Relaxed structures from a DFT study of C on Si's site next to interstitial F in Si (Fd-3m)

They can include metastable forms, forms that only their symmetry keeps from distorting, and reference structures, such as a clean host or a free molecule. Many lattices were held, and may come from another functional. Learned potentials proposed many of the starting structures, and made any amorphous part.

A supercell with the defect (1 C, 1 F and 215 Si atoms, charge +1), relaxed in r2SCAN:
217
Lattice="16.3327 0 0 0 0 16.3327 0 -16.3327 0" pbc="T T T"
Si 0.599 -15.642 0.625
Si 14.273 -12.983 0.647
Si 14.278 -1.966 0.609
Si 6.124 -15.652 0.677
Si 11.593 -15.666 0.657
Si 3.398 -12.935 0.675
Si 8.844 -12.931 0.684
Si 0.68 -10.186 0.706
Si 6.12 -10.209 0.679
Si 11.566 -10.208 0.683
Si 3.399 -7.485 0.675
Si 8.845 -7.484 0.679
Si 14.289 -7.476 0.683
Si 6.121 -4.762 0.675
Si 11.567 -4.76 0.682
Si 0.674 -4.741 0.665
Si 3.386 -2.031 0.67
Si 8.846 -2.045 0.681
Si 4.76 -14.293 2.036
Si 10.233 -14.285 2.016
Si 15.648 -14.28 2.045
Si 2.041 -11.57 2.041
Si 7.483 -11.568 2.042
Si 12.918 -11.597 2.018
Si 4.761 -8.845 2.039
Si 10.206 -8.845 2.043
Si 15.643 -8.836 2.049
Si 2.035 -6.114 2.026
Si 7.483 -6.123 2.04
Si 12.928 -6.117 2.041
Si 4.757 -3.396 2.029
Si 10.207 -3.402 2.043
Si 15.646 -3.351 1.99
Si 1.993 -0.676 1.997
Si 7.489 -0.679 2.036
Si 12.926 -0.682 2.043
Si 3.375 -15.653 3.372
Si 8.869 -15.653 3.381
Si 14.288 -15.651 3.4
Si 0.68 -12.926 3.405
Si 6.122 -12.934 3.402
Si 11.566 -12.931 3.405
Si 3.403 -10.211 3.4
Si 8.845 -10.208 3.404
Si 14.285 -10.224 3.387
Si 0.68 -7.482 3.396
Si 6.125 -7.487 3.401
Si 11.57 -7.484 3.404
Si 3.405 -4.766 3.392
Si 8.847 -4.765 3.403
Si 14.291 -4.733 3.373
Si 0.674 -2.038 3.39
Si 6.126 -2.042 3.393
Si 11.568 -2.045 3.403
Si 7.504 -14.293 4.745
Si 15.645 -6.123 4.737
Si 2.04 -3.407 4.745
Si 4.759 -0.678 4.737
Si 2.041 -14.291 4.757
Si 12.93 -14.291 4.763
Si 4.763 -11.571 4.764
Si 10.207 -11.568 4.767
Si 15.651 -11.566 4.762
Si 12.93 -8.852 4.762
Si 2.04 -8.848 4.758
Si 7.485 -8.846 4.764
Si 4.765 -6.125 4.759
Si 10.21 -6.123 4.766
Si 7.488 -3.4 4.761
Si 12.931 -3.4 4.761
Si 10.213 -0.679 4.76
Si 15.65 -0.681 4.757
Si 0.682 -15.656 6.116
Si 6.144 -15.66 6.105
Si 11.572 -15.652 6.126
Si 3.4 -12.934 6.125
Si 8.848 -12.934 6.127
Si 14.29 -12.928 6.122
Si 0.677 -10.206 6.125
Si 6.126 -10.212 6.124
Si 11.571 -10.209 6.129
Si 3.407 -7.495 6.117
Si 8.849 -7.487 6.125
Si 14.291 -7.484 6.131
Si 0.686 -4.79 6.095
Si 6.13 -4.768 6.119
Si 11.574 -4.762 6.128
Si 3.415 -2.052 6.1
Si 8.856 -2.042 6.123
Si 14.292 -2.042 6.122
Si 15.649 -3.445 7.444
Si 4.787 -14.293 7.463
Si 10.213 -14.293 7.489
Si 15.655 -14.293 7.474
Si 2.037 -11.568 7.489
Si 7.486 -11.571 7.486
Si 12.933 -11.573 7.491
Si 4.766 -8.852 7.483
Si 15.649 -8.862 7.503
Si 10.21 -8.845 7.488
Si 2.044 -6.141 7.473
Si 7.491 -6.125 7.485
Si 12.935 -6.108 7.504
Si 4.772 -3.407 7.477
Si 10.22 -3.396 7.492
Si 2.054 -0.694 7.456
Si 7.512 -0.678 7.491
Si 12.935 -0.678 7.49
Si 3.439 -15.682 8.81
Si 14.306 -15.647 8.845
Si 0.664 -12.935 8.847
Si 6.125 -12.934 8.85
Si 3.401 -10.208 8.849
Si 8.849 -10.211 8.847
Si 0.678 -7.489 8.849
Si 6.133 -7.495 8.842
Si 3.42 -4.791 8.83
Si 8.858 -4.766 8.845
Si 0.717 -2.123 8.768
Si 6.149 -2.052 8.834
Si 8.878 -15.653 8.874
Si 11.574 -12.935 8.851
Si 14.292 -10.241 8.881
Si 11.574 -7.485 8.851
Si 14.292 -4.733 8.878
Si 11.579 -2.031 8.863
Si 15.668 -0.786 10.095
Si 2.097 -14.27 10.153
Si 7.492 -14.291 10.208
Si 12.925 -14.306 10.225
Si 4.76 -11.568 10.212
Si 10.209 -11.57 10.208
Si 2.038 -8.851 10.212
Si 7.492 -8.848 10.209
Si 12.932 -8.849 10.214
Si 4.776 -6.141 10.206
Si 10.223 -6.114 10.214
Si 15.652 -6.123 10.209
Si 2.061 -3.44 10.189
Si 7.505 -3.407 10.209
Si 4.794 -0.694 10.196
Si 15.647 -11.618 10.274
Si 12.949 -3.336 10.262
Si 10.253 -0.675 10.257
Si 0.983 -15.977 11.267
Si 3.482 -2.124 11.532
Si 6.134 -15.656 11.567
Si 3.403 -12.935 11.586
Si 8.845 -12.926 11.57
Si 0.669 -10.21 11.58
Si 6.124 -10.206 11.572
Si 11.544 -10.187 11.569
Si 3.401 -7.489 11.572
Si 8.854 -7.482 11.57
Si 14.289 -7.483 11.573
Si 0.683 -4.766 11.566
Si 6.154 -4.79 11.564
Si 11.585 -4.741 11.575
Si 8.86 -2.038 11.576
Si 11.624 -15.642 11.651
Si 14.204 -12.945 11.656
Si 14.319 -1.945 11.657
F 16.14 -15.312 12.446
Si 4.776 -14.294 12.927
Si 10.204 -14.28 12.934
Si 1.975 -11.618 12.935
Si 7.488 -11.566 12.931
Si 4.747 -8.862 12.934
Si 10.201 -8.837 12.939
Si 15.646 -8.843 12.937
Si 2.04 -6.123 12.93
Si 7.513 -6.123 12.937
Si 12.933 -6.116 12.932
Si 4.806 -3.445 12.933
Si 10.259 -3.351 12.936
Si 15.658 -3.396 12.924
Si 2.156 -0.787 12.914
Si 7.492 -0.681 12.932
Si 12.874 -11.529 12.961
Si 13.108 -0.453 13.144
Si 15.173 -14.238 13.41
Si 8.85 -15.651 14.294
Si 3.405 -15.647 14.276
Si 11.603 -12.983 14.309
Si 6.128 -12.928 14.292
Si 3.369 -10.241 14.29
Si 8.862 -10.224 14.297
Si 14.278 -10.193 14.304
Si 0.677 -7.483 14.293
Si 6.118 -7.484 14.291
Si 11.567 -7.476 14.293
Si 14.291 -4.751 14.291
Si 3.371 -4.733 14.29
Si 8.876 -4.733 14.291
Si 6.128 -2.042 14.29
Si 11.641 -1.966 14.304
Si 0.593 -1.945 14.264
C 14.201 -15.591 14.381
Si 0.594 -12.945 14.379
Si 13.035 -14.456 15.547
Si 15.438 -0.453 15.474
Si 4.758 -11.573 15.649
Si 4.745 -6.108 15.648
Si 15.65 -6.116 15.649
Si 1.988 -3.336 15.634
Si 4.76 -0.678 15.647
Si 2.024 -14.306 15.658
Si 7.487 -14.291 15.652
Si 10.231 -11.597 15.664
Si 15.621 -11.529 15.709
Si 7.488 -8.852 15.652
Si 2.036 -8.849 15.65
Si 12.921 -8.833 15.661
Si 10.208 -6.117 15.654
Si 7.488 -3.4 15.651
Si 12.928 -3.394 15.654
Si 10.207 -0.682 15.657
